Relaxed surfaces of CoZnSe2 (I-42d)

Miller indices refer to the conventional cell with roughly a = 5.6 Å, c = 11.1 Å. A slab's termination, or an adsorbate's site, needn't be the most stable one. Unless it was free, the lattice is the bulk crystal's, which may come from another functional.

A (110) slab with CO added as an adsorbate (1 C, 6 Co, 1 O, 12 Se and 6 Zn atoms), relaxed in r2SCAN+rVV10 with the first 12 atoms held:
26
Lattice="6.8157 0 0 -2.2322 6.4398 0 0 0 23.9668" pbc="T T F"
Se -0.008 2.449 5.586
Se 2.243 5.639 5.66
Co 2.105 3.343 6.159
Zn 6.548 0.192 6.27
Zn -1.026 3.156 7.657
Co 1.258 6.379 7.696
Se 3.471 2.341 7.791
Se -1.006 5.607 7.831
Se 0.045 2.356 9.746
Se 2.384 5.629 9.679
Zn 2.348 3.183 9.793
Co -2.166 6.401 9.776
Co -1.047 3.176 11.698
Se -1.069 5.57 11.718
Zn 1.233 6.399 11.693
Se 3.504 2.407 11.788
Se 0.117 2.384 13.639
Se 2.349 5.561 13.703
Co 2.38 3.157 13.762
Zn -2.129 6.37 13.8
Zn 5.445 3.411 15.21
Co 3.394 0.002 15.562
Se 3.377 2.362 15.755
Se -1.081 5.672 15.854
C 2.044 5.816 17.064
O 2.535 5.44 18.016

A (110) slab (6 Co, 12 Se and 6 Zn atoms), relaxed in r2SCAN+rVV10 with the first 12 atoms held:
24
Lattice="6.8157 0 0 -2.2322 6.4398 0 0 0 23.9668" pbc="T T F"
Se -0.008 2.449 5.586
Se 2.243 5.639 5.66
Co 2.105 3.343 6.159
Zn 6.548 0.192 6.27
Zn -1.026 3.156 7.657
Co 1.258 6.379 7.696
Se 3.471 2.341 7.791
Se -1.006 5.607 7.831
Se 0.045 2.356 9.746
Se 2.384 5.629 9.679
Zn 2.348 3.183 9.793
Co -2.166 6.401 9.776
Co -1.049 3.181 11.696
Se -1.071 5.577 11.726
Zn 1.231 6.403 11.678
Se 3.5 2.41 11.794
Se 0.107 2.388 13.641
Se 2.356 5.561 13.679
Co 2.372 3.159 13.776
Zn -2.141 6.377 13.816
Zn 5.427 3.413 15.202
Co 3.222 0.119 15.313
Se 3.357 2.416 15.811
Se -1.123 5.668 15.887

A (110) slab (6 Co, 12 Se and 6 Zn atoms), relaxed in HSE06+D4 with the first 12 atoms held:
24
Lattice="6.8157 0 0 -2.2322 6.4398 0 0 0 23.9668" pbc="T T F"
Se -0.008 2.449 5.586
Se 2.243 5.639 5.66
Co 2.105 3.343 6.159
Zn 6.548 0.192 6.27
Zn -1.026 3.156 7.657
Co 1.258 6.379 7.696
Se 3.471 2.341 7.791
Se -1.006 5.607 7.831
Se 0.045 2.356 9.746
Se 2.384 5.629 9.679
Zn 2.348 3.183 9.793
Co -2.166 6.401 9.776
Co -1.056 3.181 11.721
Zn 1.243 6.403 11.687
Se 3.477 2.402 11.801
Se -1.059 5.595 11.764
Se 0.085 2.383 13.705
Se 2.37 5.586 13.699
Co 2.369 3.164 13.827
Zn -2.124 6.378 13.852
Zn 5.441 3.409 15.3
Co 3.264 0.112 15.416
Se 3.359 2.44 15.907
Se -1.126 5.68 15.946

A (110) slab with CO added as an adsorbate (1 C, 6 Co, 1 O, 12 Se and 6 Zn atoms), relaxed in HSE06+D4 with the first 12 atoms held:
26
Lattice="6.8157 0 0 -2.2322 6.4398 0 0 0 23.9668" pbc="T T F"
Se -0.008 2.449 5.586
Se 2.243 5.639 5.66
Co 2.105 3.343 6.159
Zn 6.548 0.192 6.27
Zn -1.026 3.156 7.657
Co 1.258 6.379 7.696
Se 3.471 2.341 7.791
Se -1.006 5.607 7.831
Se 0.045 2.356 9.746
Se 2.384 5.629 9.679
Zn 2.348 3.183 9.793
Co -2.166 6.401 9.776
Co -1.054 3.179 11.72
Zn 1.248 6.399 11.7
Se 3.48 2.399 11.795
Se -1.054 5.592 11.758
Se 0.091 2.379 13.7
Se 2.362 5.591 13.718
Co 2.372 3.164 13.812
Zn -2.121 6.372 13.834
Zn 5.448 3.402 15.294
Co 3.389 0.028 15.598
Se 3.367 2.411 15.873
Se -1.095 5.679 15.916
C 2.11 5.814 17.199
O 2.582 5.49 18.163
